Relaxed surfaces of InSi7Ti8Pt8 (F-43m)

Miller indices refer to the conventional cell with roughly a = 11.8 Å. A slab's termination, or an adsorbate's site, needn't be the most stable one. Unless it was free, the lattice is the bulk crystal's, which may come from another functional.

A (111) slab (2 In, 16 Pt, 14 Si and 16 Ti atoms), relaxed in PBEsol with the first 24 atoms held:
48
Lattice="8.3211 0 0 -4.1606 7.2063 0 0 0 26.5935" pbc="T T F"
Ti 0 2.424 10.732
Ti 4.161 2.402 10.747
Ti -2.061 5.994 10.732
Ti 2.061 5.994 10.732
Pt 2.159 1.246 11.564
Pt 6.162 1.246 11.564
Pt 4.161 4.714 11.564
Pt 0 4.804 11.598
In 0 0 12.446
Si -2.076 3.606 12.449
Si 2.076 3.606 12.449
Si 0 7.201 12.449
Ti 0 4.804 14.144
Ti 2.099 1.212 14.16
Ti 6.222 1.212 14.16
Ti 4.161 4.782 14.16
Pt -2.079 3.604 14.993
Pt 2.079 3.604 14.993
Pt 0 7.204 14.993
Pt 0 0 15.09
Si 0 2.407 15.839
Si 4.161 2.402 15.843
Si -2.076 6.003 15.839
Si 2.076 6.003 15.839
Ti 0 0 7.522
Ti 4.161 0 7.512
Ti -2.081 3.603 7.512
Ti 2.081 3.603 7.512
Pt 0 2.405 8.209
Pt 4.161 2.402 8.205
Pt -2.078 6.004 8.209
Pt 2.078 6.004 8.209
Si 2.082 1.202 9.033
Si 6.24 1.202 9.033
Si 0 4.804 9.032
Si 4.161 4.803 9.033
Ti 0 0 17.566
Ti -2.053 3.619 17.555
Ti 2.053 3.619 17.555
Ti 0 7.174 17.555
Pt 0 2.331 18.342
Pt 4.161 2.402 18.305
Pt -2.142 6.041 18.342
Pt 2.142 6.041 18.342
Si 2.114 1.22 18.849
Si 6.207 1.22 18.849
Si 4.161 4.765 18.849
In 0 4.804 19.405

A (511) slab (5 In, 40 Pt, 35 Si and 40 Ti atoms), relaxed in PBEsol with the first 48 atoms held:
120
Lattice="8.3211 0 0 -4.1606 21.6189 0 0 0 25.4635" pbc="T T F"
Ti 2.061 3.585 10.742
Ti 6.26 3.585 10.742
Ti 0 14.413 10.747
Ti 4.161 14.42 10.721
Pt 2.082 10.009 11.029
Pt 6.239 10.009 11.029
Pt 4.161 20.816 11.031
Pt 0 20.879 11.105
Si 0 5.603 11.319
In 4.161 5.605 11.313
Si -2.085 16.419 11.314
Si 2.085 16.419 11.314
Ti 2.061 7.625 11.885
Ti 6.26 7.625 11.885
Ti 0 18.409 11.905
Ti 4.161 18.416 11.879
Pt -2.002 14.027 12.109
Pt 2.002 14.027 12.109
Pt 4.161 3.112 12.195
Pt 0 3.204 12.164
Si 0 9.608 12.446
Si 4.161 9.61 12.44
Si -2.085 20.414 12.444
Si 2.085 20.414 12.444
Ti 0 0.808 12.986
Ti 4.161 0.801 13.012
Ti -2.061 11.592 13.007
Ti 2.061 11.592 13.007
Pt 0 7.204 13.296
Pt -2.082 18.016 13.294
Pt 2.082 18.016 13.294
Pt 4.161 7.267 13.37
Si 2.076 2.807 13.579
Si 6.245 2.807 13.579
Si 0 13.61 13.584
In 4.161 13.612 13.578
Ti 0 4.804 14.144
Ti -2.061 15.632 14.149
Ti 2.061 15.632 14.149
Ti 4.161 4.797 14.17
Pt 2.159 0.415 14.374
Pt 6.162 0.415 14.374
Pt 0 11.211 14.429
Pt 4.161 11.119 14.459
Si 2.076 6.802 14.709
Si 6.245 6.802 14.709
Si 0 17.615 14.71
Si 4.161 17.617 14.704
Ti 0 2.92 7.719
Ti 4.161 2.92 7.734
Pt -2.515 19.497 7.712
Pt 2.515 19.497 7.712
Pt 0 8.73 7.812
Pt 4.161 8.655 7.84
Ti -2.074 13.751 7.751
Ti 2.074 13.751 7.751
Si 2.085 4.459 7.993
Si 6.236 4.459 7.993
Si 0 15.302 7.984
Si 4.161 15.292 8.013
Ti 0 6.238 8.373
Ti 4.161 6.18 8.453
Ti -2.09 17.016 8.455
Ti 2.09 17.016 8.455
In 0 19.262 8.719
Pt 2.078 1.986 8.815
Pt 6.243 1.986 8.815
Pt 0 12.799 8.809
Pt 4.161 12.794 8.811
Si 2.071 8.378 9.01
Si 6.25 8.378 9.01
Si 4.161 19.129 9.243
Ti 0 10.416 9.614
Ti 4.161 10.402 9.608
Ti -2.071 21.216 9.572
Ti 2.071 21.216 9.572
Pt 1.96 6.063 9.874
Pt 6.361 6.063 9.874
Pt 0 16.803 9.964
Pt 4.161 16.824 9.977
Si 0 1.562 10.181
Si 4.161 1.574 10.186
Si -2.08 12.381 10.182
Si 2.08 12.381 10.182
Ti 0 8.849 15.288
Ti 4.161 8.829 15.296
Ti -2.094 19.628 15.275
Ti 2.094 19.628 15.275
Pt 2.086 4.422 15.521
Pt 6.235 4.422 15.521
Pt 0 15.237 15.52
Pt 4.161 15.318 15.642
Si 0 21.445 15.836
Si 2.074 10.729 15.885
Si 6.247 10.729 15.885
In 4.161 21.545 16.135
Ti 0 12.836 16.321
Ti 2.058 2.007 16.354
Ti 6.263 2.007 16.354
Ti 4.161 12.822 16.351
Pt 2.118 8.341 16.64
Pt 6.204 8.341 16.64
Pt 0 19.04 16.641
Pt 4.161 18.896 16.712
Si 4.161 3.903 16.936
Si 0 4.39 17.021
Si -2.064 14.922 16.983
Si 2.064 14.922 16.983
Ti 2.572 5.881 17.508
Ti 5.749 5.881 17.508
Pt 4.161 1.53 17.55
Pt -2.068 12.541 17.579
Pt 2.068 12.541 17.579
Si -2.059 18.187 17.638
Si 2.059 18.187 17.638
Pt 0 2.179 17.715
Ti 0 16.582 17.688
In 0 7.127 17.78
Si 4.161 7.784 17.821
Ti 4.161 16.546 17.786

A (100) slab (2 In, 16 Pt, 14 Si and 16 Ti atoms), relaxed in PBEsol with the first 20 atoms held:
48
Lattice="8.3211 0 0 0 8.3211 0 0 0 26.5222" pbc="T T F"
In 0 0 11.762
Si 4.161 0 11.768
Ti 2.099 2.099 11.762
Ti 6.222 2.099 11.762
Si 0 4.161 11.755
Si 4.161 4.161 11.762
Ti 2.099 6.222 11.762
Ti 6.222 6.222 11.762
Pt 4.161 2.079 13.234
Pt 4.161 6.243 13.234
Pt 0 2.159 13.288
Pt 0 6.162 13.288
Ti 0 0 14.731
Ti 4.161 0 14.704
Si 2.085 2.076 14.704
Si 6.236 2.076 14.704
Ti 0 4.161 14.704
Ti 4.161 4.161 14.677
Si 2.085 6.245 14.704
Si 6.236 6.245 14.704
Pt 0 6.234 7.719
Pt 4.161 6.172 7.671
Ti 4.161 0.256 8.734
Ti 0 0.282 8.817
Ti 4.161 3.891 8.832
Si 2.075 2.093 8.87
Si 6.246 2.093 8.87
Ti 0 3.907 8.851
Si 2.092 6.236 8.861
Si 6.229 6.236 8.861
Pt 2.197 8.315 10.225
Pt 6.124 8.315 10.225
Pt 2.086 4.166 10.315
Pt 6.235 4.166 10.315
Pt 2.054 4.182 16.132
Pt 6.267 4.182 16.132
Pt 2.086 8.3 16.154
Pt 6.235 8.3 16.154
Si 0 0.003 17.609
Ti 2.131 2.109 17.581
Ti 6.19 2.109 17.581
Si 0 4.178 17.621
Ti 1.635 6.242 17.566
Ti 6.686 6.242 17.566
Si 4.161 8.052 17.569
In 4.161 4.44 17.939
Pt 0 2.087 18.826
Pt 4.161 1.709 18.88

A (110) slab (3 In, 24 Pt, 21 Si and 24 Ti atoms), relaxed in PBEsol with the first 24 atoms held:
72
Lattice="8.3211 0 0 0 11.7678 0 0 0 25.18" pbc="T T F"
Si 0 0.006 11.511
Si 4.161 0 11.511
Pt 2.079 1.472 11.511
Pt 6.243 1.472 11.511
Ti 0 2.942 11.511
Ti 4.161 2.915 11.511
Si 0 5.878 11.511
In 4.161 5.884 11.511
Pt 2.002 7.41 11.511
Pt 6.319 7.41 11.511
Ti 0 8.826 11.511
Ti 4.161 8.853 11.511
Pt 0 10.241 13.512
Ti 2.099 0 13.572
Ti 6.222 0 13.572
Si 2.076 2.942 13.586
Si 6.245 2.942 13.586
Pt 0 4.412 13.589
Ti 2.061 5.884 13.61
Ti 6.26 5.884 13.61
Si 2.085 8.826 13.595
Si 6.236 8.826 13.595
Pt 4.161 10.296 13.593
Pt 4.161 4.357 13.669
In 0 0.031 7.078
Ti 4.161 3.005 7.263
Ti 0 3.061 7.335
Ti 0 8.759 7.411
Ti 4.161 8.796 7.392
Pt 2.122 1.617 7.496
Pt 6.199 1.617 7.496
Si 0 6.006 7.502
Pt 2.086 7.374 7.535
Pt 6.235 7.374 7.535
Si 4.161 0.299 7.64
Si 4.161 6.079 7.563
Pt 4.161 4.317 9.327
Pt 0 10.242 9.44
Pt 4.161 10.3 9.413
Ti 2.054 11.756 9.421
Ti 6.267 11.756 9.421
Si 2.079 2.965 9.467
Si 6.242 2.965 9.467
Pt 0 4.371 9.466
Ti 2.057 5.83 9.464
Ti 6.264 5.83 9.464
Si 2.086 8.847 9.46
Si 6.235 8.847 9.46
Si 0 5.926 15.624
Si 4.161 5.919 15.631
Pt 2.081 7.339 15.642
Pt 6.241 7.339 15.642
Ti 0 8.783 15.649
Ti 4.161 8.783 15.62
Si 4.161 0.023 15.66
Pt 2.16 1.518 15.736
Pt 6.162 1.518 15.736
Ti 0 2.929 15.662
Ti 4.161 2.953 15.709
In 0 11.742 15.702
Si 2.076 3.296 17.514
Si 6.245 3.296 17.514
Pt 0 4.548 17.572
Pt 4.161 4.565 17.615
Si 2.114 8.932 17.631
Si 6.208 8.932 17.631
Pt 4.161 10.304 17.582
Ti 2.072 6.03 17.759
Ti 6.25 6.03 17.759
Pt 0 10.107 17.795
Ti 2.099 11.68 17.752
Ti 6.223 11.68 17.752

A (100) slab (2 In, 16 Pt, 14 Si and 16 Ti atoms), relaxed in PBEsol with the first 24 atoms held:
48
Lattice="8.3211 0 0 0 8.3211 0 0 0 25.002" pbc="T T F"
Ti 0 0 10.325
Ti 4.161 0 10.298
Si 2.085 2.076 10.298
Si 6.236 2.076 10.298
Ti 0 4.161 10.298
Ti 4.161 4.161 10.271
Si 2.085 6.245 10.298
Si 6.236 6.245 10.298
Pt 2.002 4.161 11.714
Pt 6.319 4.161 11.714
Pt 2.082 0 11.768
Pt 6.239 0 11.768
Si 0 0 13.24
Si 4.161 0 13.234
Ti 2.061 2.061 13.24
Ti 6.26 2.061 13.24
Si 0 4.161 13.247
In 4.161 4.161 13.24
Ti 2.061 6.26 13.24
Ti 6.26 6.26 13.24
Pt 0 2.082 14.712
Pt 0 6.239 14.712
Pt 4.161 2.002 14.767
Pt 4.161 6.319 14.767
In 0 0 7.087
Ti 2.07 2.454 7.431
Ti 6.251 2.454 7.431
Si 0 4.161 7.374
Si 4.161 4.161 7.417
Ti 2.07 5.867 7.431
Ti 6.251 5.867 7.431
Si 4.161 0 7.465
Pt 4.161 2.074 8.844
Pt 4.161 6.247 8.844
Pt 0 2.11 8.871
Pt 0 6.212 8.871
Ti 0 0 16.118
Ti 0 4.161 16.116
Ti 4.161 0 16.209
Si 2.082 2.073 16.208
Si 6.239 2.073 16.208
Ti 4.161 4.161 16.152
Si 2.082 6.248 16.208
Si 6.239 6.248 16.208
Pt 2.07 4.161 17.425
Pt 6.251 4.161 17.425
Pt 2.036 0 17.455
Pt 6.285 0 17.455

A (210) slab (4 In, 32 Pt, 28 Si and 32 Ti atoms), relaxed in PBEsol with the first 44 atoms held:
96
Lattice="11.7678 0 0 -5.8839 13.1569 0 0 0 25.2519" pbc="T T F"
Ti 0 11.853 10.64
Si 0 5.263 10.664
Ti 2.915 5.263 10.664
In 5.884 5.263 10.664
Ti 8.853 5.263 10.664
Si -2.942 11.836 10.661
Si 2.942 11.847 10.667
Ti 5.884 11.829 10.688
Pt 1.527 9.843 11.247
Pt 4.357 3.215 11.347
Pt 10.296 3.288 11.322
Pt -4.412 9.867 11.32
Si -0.006 1.316 11.98
Ti 2.942 1.316 11.98
Si 5.89 1.316 11.98
Ti 8.826 1.316 11.98
Si -2.942 7.897 11.974
Ti 0 7.87 11.968
Si 2.942 7.891 11.985
Ti 5.884 7.918 11.992
Pt 1.472 5.921 12.639
Pt 4.412 12.501 12.637
Pt -1.527 12.574 12.613
Pt 7.41 5.945 12.712
Ti 5.884 3.935 13.319
Si 8.826 3.941 13.293
Ti 0 3.959 13.271
Si 2.942 3.953 13.298
Ti -2.969 10.525 13.295
In 0 10.525 13.295
Ti 2.969 10.525 13.295
Si 5.884 10.525 13.295
Pt 1.527 1.949 13.879
Pt 7.356 1.973 13.952
Pt -1.527 8.477 13.978
Pt 4.412 8.55 13.954
Ti 5.884 0.024 14.623
Si 8.826 0.003 14.605
Ti -2.942 6.578 14.611
Si 0.006 6.578 14.611
Ti 2.942 6.578 14.611
Si 5.878 6.578 14.611
Ti 5.884 13.133 14.599
Si -2.942 13.154 14.617
Pt 10.004 2.223 7.64
Pt 1.263 8.536 7.617
In -0.027 0.083 7.789
Si 5.924 0.026 8.15
Ti 8.704 0.086 8.066
Si -2.871 6.63 8.081
Ti -0.189 6.558 8.07
Si 2.643 6.675 8.233
Ti 3.368 0.391 8.341
Ti 6.401 7.035 8.366
Pt 7.554 4.594 8.645
Pt 1.4 4.653 8.795
Pt -1.495 11.193 8.806
Pt 4.341 11.247 8.788
Ti 5.734 2.486 9.277
Ti -3.068 9.1 9.304
Ti 2.936 9.261 9.308
Ti -0.003 2.619 9.361
Si 2.915 2.729 9.353
Si -0.127 9.251 9.406
Si 5.862 9.328 9.365
Si 8.669 2.664 9.484
Pt 4.34 7.336 9.918
Pt 1.511 0.673 10.028
Pt 7.374 0.665 10.093
Pt -1.461 7.242 10.085
Pt 4.444 4.603 15.186
Pt -4.406 11.155 15.192
Pt -1.484 4.654 15.305
Pt 1.545 11.231 15.432
Si 5.763 2.555 15.867
Ti 8.87 2.606 15.899
Ti 2.887 2.724 15.94
Si -3.093 9.12 15.865
Ti 0.038 9.201 15.914
Si 2.951 9.151 15.898
Ti 5.724 9.316 15.996
In 0.085 2.51 16.198
Pt 10.231 0.43 16.493
Pt 4.334 0.63 16.472
Pt 1.493 7.237 16.455
Pt 7.243 7.222 16.478
Ti 0.38 5.065 17.038
Si 8.541 5.205 17.03
Si -0.265 11.766 17.033
Si 2.965 5.236 17.142
Ti 3.413 11.349 17.087
Ti 5.684 5.285 17.201
Ti -3.112 11.833 17.18
Si 5.948 11.755 17.182
Pt 7.192 3.325 17.598
Pt -1.634 9.871 17.6

A (511) slab (5 In, 40 Pt, 35 Si and 40 Ti atoms), relaxed in PBEsol with the first 48 atoms held:
120
Lattice="8.3211 0 0 -4.1606 21.6189 0 0 0 25.4833" pbc="T T F"
Ti 2.099 2.02 10.778
Ti 6.222 2.02 10.778
Ti 0 12.811 10.773
Ti 4.161 12.804 10.799
Pt 2.159 8.422 11.003
Pt 6.162 8.422 11.003
Pt 4.161 19.126 11.088
Pt 0 19.218 11.058
Si 0 4.005 11.333
Si 4.161 4.004 11.339
Si -2.076 14.809 11.338
Si 2.076 14.809 11.338
Ti 2.099 5.987 11.9
Ti 6.222 5.987 11.9
Ti 0 16.822 11.879
Ti 4.161 16.815 11.905
Pt 4.161 1.599 12.189
Pt -2.079 12.411 12.187
Pt 2.079 12.411 12.187
Pt 0 1.662 12.263
In 0 8.007 12.472
Si 4.161 8.005 12.478
Si -2.076 18.821 12.473
Si 2.076 18.821 12.473
Ti 2.099 10.027 13.043
Ti 6.222 10.027 13.043
Ti 0 20.818 13.038
Ti 4.161 20.811 13.064
Pt 4.161 5.606 13.322
Pt -2.159 16.429 13.267
Pt 2.159 16.429 13.267
Pt 0 5.514 13.353
Si 2.085 1.197 13.603
Si 6.236 1.197 13.603
Si 0 12.012 13.598
Si 4.161 12.011 13.604
Ti 4.161 3.21 14.144
Ti 0 3.203 14.17
Ti -2.099 13.994 14.165
Ti 2.099 13.994 14.165
Pt 4.161 9.606 14.454
Pt 0 9.669 14.528
Pt -2.079 20.418 14.452
Pt 2.079 20.418 14.452
Si 2.085 5.209 14.737
Si 6.236 5.209 14.737
In 0 16.014 14.736
Si 4.161 16.012 14.742
Ti 4.161 1.371 7.543
In 4.161 13.801 7.584
Ti 0 1.416 7.686
Ti -2.028 12.028 7.715
Ti 2.028 12.028 7.715
Pt 4.161 7.023 7.83
Pt 0 7.026 7.863
Pt -2.083 17.894 7.871
Pt 2.083 17.894 7.871
Si 2.09 2.905 8
Si 6.231 2.905 8
Si 0 13.641 8.071
Ti 0 4.589 8.521
Ti 4.161 4.599 8.496
Ti -2.05 15.474 8.539
Ti 2.05 15.474 8.539
Pt 2.204 0.469 8.725
Pt 6.117 0.469 8.725
Pt 4.161 11.225 8.829
Pt 0 11.151 8.884
Si 2.091 6.764 9.051
Si 6.23 6.764 9.051
Si 0 17.591 9.058
Si 4.161 17.581 9.062
Ti 0 8.781 9.619
Ti 4.161 8.817 9.57
Ti -2.05 19.642 9.624
Ti 2.05 19.642 9.624
Pt 2.089 4.425 9.981
Pt 6.232 4.425 9.981
Pt 0 15.237 10.002
Pt 4.161 15.236 9.976
Si 2.096 10.78 10.214
Si 6.225 10.78 10.214
Si 0 21.606 10.173
In 4.161 21.607 10.16
Ti 0 7.239 15.311
Ti 4.161 7.257 15.278
Ti -2.099 18.056 15.297
Ti 2.099 18.056 15.297
Pt 2.05 2.82 15.539
Pt 6.271 2.82 15.539
Pt 4.161 13.627 15.54
Pt 0 13.493 15.59
Si 2.088 9.134 15.926
Si 6.233 9.134 15.926
Si 0 19.889 15.866
Si 4.161 19.902 15.887
Ti 4.161 11.237 16.347
Ti 2.12 0.433 16.383
Ti 6.201 0.433 16.383
Ti 0 11.187 16.445
Pt 2.106 6.71 16.667
Pt 6.215 6.71 16.667
Pt 4.161 17.48 16.661
Pt 0 17.637 16.83
Si 0 2.371 16.987
Si -2.081 13.32 16.993
Si 2.081 13.32 16.993
In 4.161 2.63 17.386
Si 4.161 5.616 17.51
Pt 0 0.01 17.579
Ti 1.681 4.288 17.569
Ti 6.64 4.288 17.569
Pt 2.135 10.937 17.639
Pt 6.186 10.937 17.639
Si -2.05 16.63 17.635
Si 2.05 16.63 17.635
Pt 0 21.474 17.633
Ti 0 14.989 17.702
Ti 4.161 15.029 17.653
Si 0 6.15 17.764

A (311) slab (3 In, 24 Pt, 21 Si and 24 Ti atoms), relaxed in PBEsol with the first 28 atoms held:
72
Lattice="8.3211 0 0 -4.1606 13.799 0 0 0 25.3415" pbc="T T F"
Pt 2.079 4.391 10.895
Pt 6.243 4.391 10.895
Pt 4.161 11.195 10.913
Pt 0 11.291 10.898
Ti 2.099 1.899 11.348
Ti 6.222 1.899 11.348
Ti 0 8.793 11.316
Ti 4.161 8.781 11.34
Si 0 3.766 12.221
Si 4.161 3.763 12.227
Si -2.076 10.667 12.229
Si 2.076 10.667 12.229
Pt -2.159 8.178 12.62
Pt 2.159 8.178 12.62
Pt 4.161 1.252 12.671
Pt 0 1.302 12.754
Ti 2.099 5.628 13.106
Ti 6.222 5.628 13.106
Ti 0 12.545 13.114
Ti 4.161 12.533 13.138
Si 2.085 0.623 13.999
Si 6.236 0.623 13.999
In 0 7.527 14.001
Si 4.161 7.524 14.007
Pt 4.161 5.019 14.446
Pt -2.079 11.918 14.443
Pt 2.079 11.918 14.443
Pt 0 4.923 14.461
Pt 0 3.676 7.567
Pt 4.161 3.717 7.556
Ti 4.161 1.274 7.843
Ti 0 1.265 7.923
Ti -2.087 8.602 8.229
Ti 2.087 8.602 8.229
Si 2.09 3.128 8.658
Si 6.231 3.128 8.658
Si 0 10.089 8.739
Si 4.161 10.104 8.717
Pt 2.184 0.621 9.06
Pt 6.137 0.621 9.06
Pt 0 7.522 9.16
Pt 4.161 7.525 9.153
Ti -2.057 11.781 9.443
Ti 2.057 11.781 9.443
Ti 0 5.055 9.605
Ti 4.161 5.063 9.606
Si 0 13.759 10.415
In 4.161 13.772 10.437
Si 2.083 6.886 10.45
Si 6.238 6.886 10.45
Ti 0 2.509 14.919
Ti 4.161 2.527 14.903
Ti -2.079 9.436 14.91
Ti 2.079 9.436 14.91
Si 2.09 4.246 15.728
Si 6.232 4.246 15.728
Si 4.161 11.129 15.716
Si 0 11.243 15.731
Pt 2.06 1.79 16.159
Pt 6.261 1.79 16.159
Pt 4.161 8.696 16.176
Pt 0 8.856 16.365
Ti 4.161 6.225 16.641
Ti -2.651 13.061 16.597
Ti 2.651 13.061 16.597
Ti 0 6.26 16.653
In 4.161 0.237 16.988
Si 0 1.112 17.264
Si -2.081 7.997 17.284
Si 2.081 7.997 17.284
Pt 2.071 5.592 17.727
Pt 6.25 5.592 17.727

A (311) slab (3 In, 24 Pt, 21 Si and 24 Ti atoms), relaxed in PBEsol with the first 28 atoms held:
72
Lattice="8.3211 0 0 -4.1606 13.799 0 0 0 26.6166" pbc="T T F"
Si 2.085 4.395 11.779
Si 6.236 4.395 11.779
Si 0 11.293 11.771
Si 4.161 11.29 11.777
Pt 2.002 1.905 12.17
Pt 6.319 1.905 12.17
Pt 4.161 8.779 12.221
Pt 0 8.829 12.304
Ti 0 6.261 12.688
Ti 4.161 6.272 12.664
Ti -2.099 13.155 12.656
Ti 2.099 13.155 12.656
Si -2.085 8.15 13.549
Si 2.085 8.15 13.549
Si 0 1.252 13.557
In 4.161 1.254 13.551
Pt 2.082 5.646 13.994
Pt 6.239 5.646 13.994
Pt 0 12.45 14.011
Pt 4.161 12.546 13.996
Ti 2.061 3.153 14.446
Ti 6.26 3.153 14.446
Ti 0 10.036 14.438
Ti 4.161 10.047 14.414
Si 0 5.018 15.325
Si 4.161 5.021 15.319
Si -2.085 11.921 15.327
Si 2.085 11.921 15.327
Ti 2.075 2.376 7.865
Ti 6.246 2.376 7.865
Si 0 3.88 8.313
Si 4.161 3.85 8.36
Pt 0 1.252 8.724
Pt 4.161 1.26 8.756
Ti 2.095 5.465 9.104
Ti 6.226 5.465 9.104
Ti 4.161 12.612 9.236
Ti 0 12.611 9.25
In 0 7.615 9.727
Si 2.077 0.594 9.999
Si 6.245 0.594 9.999
Si 4.161 7.477 10.045
Pt 0 4.988 10.529
Pt 4.161 5.017 10.544
Pt -2.086 11.906 10.466
Pt 2.086 11.906 10.466
Ti 0 2.523 10.894
Ti 4.161 2.522 10.931
Ti -2.093 9.385 10.852
Ti 2.093 9.385 10.852
Pt 0 2.496 15.741
Pt -2.024 9.421 15.715
Pt 2.024 9.421 15.715
Pt 4.161 2.565 15.872
Ti 0 0.008 16.142
Ti 0 13.788 16.168
Ti 2.113 6.891 16.255
Ti 6.208 6.891 16.255
Si 0 8.517 16.757
Si 2.081 1.844 17.04
Si 6.24 1.844 17.04
In 4.161 8.752 17.177
Pt -2.095 13.27 17.362
Pt 2.095 13.27 17.362
Pt 0 6.159 17.489
Pt 4.161 6.051 17.575
Ti 0 3.688 17.967
Ti 4.161 3.616 18.109
Si 2.064 5.379 18.579
Si 6.258 5.379 18.579
Pt 2.017 2.989 19.112
Pt 6.304 2.989 19.112

A (331) slab (4 In, 32 Pt, 28 Si and 32 Ti atoms), relaxed in PBEsol with the first 36 atoms held:
96
Lattice="8.3211 0 0 4.1606 18.1355 0 0 0 26.1782" pbc="T T F"
Ti 2.099 0.482 11.418
Ti 6.222 0.482 11.418
Ti 8.321 9.545 11.4
Ti 4.161 9.571 11.393
Pt 2.002 8.167 11.724
Pt 6.319 8.167 11.724
Pt 8.321 17.179 11.736
Pt 4.161 17.145 11.826
In 4.161 6.681 12.075
Si 8.321 6.675 12.076
Si 6.245 15.748 12.07
Si 10.397 15.748 12.07
Ti 8.321 3.818 12.749
Ti 6.222 12.881 12.731
Ti 10.42 12.881 12.731
Ti 4.161 3.792 12.756
Pt 8.321 11.382 13.023
Pt 2.079 2.387 13.087
Pt 6.243 2.387 13.087
Pt 4.161 11.453 13.089
Si 4.161 0.954 13.424
Si 8.321 0.961 13.423
Si 6.236 10.023 13.429
Si 10.406 10.023 13.429
Ti 2.061 7.163 14.118
Ti 6.26 7.163 14.118
Ti 4.161 16.226 14.099
Ti 8.321 16.253 14.093
Pt 8.321 5.725 14.435
Pt 6.162 14.849 14.424
Pt 10.48 14.849 14.424
Pt 4.161 5.691 14.526
Si 2.076 4.294 14.77
Si 6.245 4.294 14.77
Si 4.161 13.357 14.776
In 8.321 13.363 14.774
Ti 4.161 8.569 7.48
Ti 8.321 8.561 7.476
Pt 2.073 7.22 7.873
Pt 6.248 7.22 7.873
Si 8.321 5.888 8.151
Si 4.161 5.969 8.197
Ti 4.161 2.9 8.604
Ti 8.321 2.961 8.67
Ti 6.244 11.892 8.84
Ti 10.398 11.892 8.84
Pt 8.321 10.509 9.04
Pt 4.161 10.511 9.051
Pt 2.126 1.601 9.155
Pt 6.195 1.601 9.155
In 4.161 18.098 9.158
Si 6.245 9.115 9.391
Si 10.398 9.115 9.391
Si 4.161 0.344 9.577
Ti 2.057 6.163 10.106
Ti 6.264 6.163 10.106
Ti 8.321 15.243 10.123
Ti 4.161 15.231 10.168
Pt 4.161 4.651 10.306
Pt 8.321 4.734 10.431
Pt 6.254 13.849 10.407
Pt 10.388 13.849 10.407
Si 4.161 12.435 10.703
Si 8.321 12.423 10.707
Si 2.079 3.371 10.76
Si 6.242 3.371 10.76
Ti 4.161 10.471 15.416
Ti 8.321 10.48 15.437
Ti 2.049 1.475 15.511
Ti 6.272 1.475 15.511
Pt 4.161 0.053 15.727
Pt 6.242 9.076 15.749
Pt 10.401 9.076 15.749
Pt 4.161 18.099 15.732
Si 6.258 16.871 15.836
Si 10.384 16.871 15.836
Si 8.321 7.697 16.046
Si 4.161 7.698 16.054
Ti 8.321 4.822 16.85
Ti 6.226 13.804 16.788
Ti 10.416 13.804 16.788
Ti 4.161 4.888 16.889
Pt 4.161 12.411 16.982
Si 4.161 2.13 17.072
Pt 2.145 3.494 17.108
Pt 6.176 3.494 17.108
Pt 8.321 12.273 17.207
Si 6.21 11.096 17.327
Si 10.433 11.096 17.327
In 8.321 1.953 17.565
Ti 2.067 8.338 18.121
Ti 6.254 8.338 18.121
Pt 4.161 6.893 18.314
Pt 8.321 6.87 18.278
Si 2.073 5.618 18.468
Si 6.249 5.618 18.468

A (210) slab (4 In, 32 Pt, 28 Si and 32 Ti atoms), relaxed in PBEsol with the first 36 atoms held:
96
Lattice="11.7678 0 0 -5.8839 13.1569 0 0 0 24.6045" pbc="T T F"
Pt -1.527 4.679 10.626
Pt 4.412 4.607 10.651
Pt -4.412 11.184 10.653
Pt 1.527 11.208 10.726
In 0 2.631 11.309
Ti 2.969 2.631 11.309
Si 5.884 2.631 11.309
Ti 8.799 2.631 11.309
Si -2.942 9.215 11.312
Ti 0 9.198 11.333
Si 2.942 9.204 11.306
Ti 5.884 9.222 11.285
Pt 7.41 7.211 11.892
Pt 10.241 0.583 11.992
Pt 4.412 0.656 11.967
Pt 1.472 7.236 11.965
Ti 5.884 5.239 12.613
Ti 0 5.287 12.637
Si 2.942 5.266 12.619
Si 8.826 5.26 12.63
Ti -2.942 11.841 12.625
Si -0.006 11.841 12.625
Ti 2.942 11.841 12.625
Si 5.89 11.841 12.625
Pt 7.356 3.29 13.284
Pt -1.472 9.869 13.282
Pt 4.357 9.942 13.258
Pt 1.527 3.314 13.357
Si 2.942 1.31 13.938
Ti 5.884 1.328 13.916
Si 8.826 1.321 13.943
Ti -2.915 7.894 13.94
Si 0 7.894 13.94
Ti 2.915 7.894 13.94
In 5.884 7.894 13.94
Ti 0 1.304 13.965
Ti -0.189 7.839 7.421
Si 5.889 1.425 7.532
Si -2.915 7.909 7.457
Ti 9.023 1.668 7.559
Ti 3.433 1.825 7.56
Si -0.236 1.462 7.68
Ti 6.37 8.276 7.722
Si 2.426 8.104 7.782
Pt 7.315 5.899 8.13
Pt -1.552 12.651 8.12
Pt 1.345 5.948 8.179
Pt 4.376 12.588 8.182
In 0.066 10.521 8.42
Ti 5.746 3.84 8.64
Ti -0.178 3.898 8.565
Ti -3.084 10.399 8.627
Si 8.772 3.969 8.699
Si 2.87 4.069 8.713
Ti 2.966 10.561 8.716
Si 5.856 10.616 8.704
Pt 1.578 1.97 9.205
Pt 4.392 8.561 9.316
Pt 7.359 1.972 9.417
Pt -1.491 8.518 9.438
Si 2.911 0.007 9.98
Si 8.801 0.022 10.024
Si -0.04 6.568 10.04
Ti 2.956 6.565 10.026
Si 5.856 6.567 9.966
Ti 8.797 6.573 9.964
Ti -5.856 13.142 10.018
Ti -0.009 13.14 10.002
Pt -4.391 12.503 14.546
Pt 4.353 5.823 14.61
Pt -1.458 5.933 14.561
Pt 1.495 12.498 14.566
Si -3.052 10.47 15.142
Si -0.058 3.913 15.235
Si 5.811 3.867 15.23
Ti 8.85 3.971 15.2
Ti 5.906 10.557 15.213
Ti 2.935 3.93 15.287
Si 2.871 10.459 15.253
Ti -0.021 10.559 15.251
Pt 4.347 1.931 15.816
Pt 10.296 1.956 15.813
Pt 1.419 8.515 15.811
Pt 7.501 8.552 15.973
Ti 5.779 6.548 16.541
Ti -0.177 6.598 16.538
Si 2.831 6.568 16.513
Ti 2.96 13.116 16.466
Si 0.016 0.002 16.556
Si 8.784 6.559 16.58
Ti -3.072 13.073 16.56
In -0.004 13.11 16.933
Pt 7.298 4.643 16.977
Pt 1.357 4.694 17.027
Pt -1.748 10.963 17.001
Pt 4.414 11.209 16.992
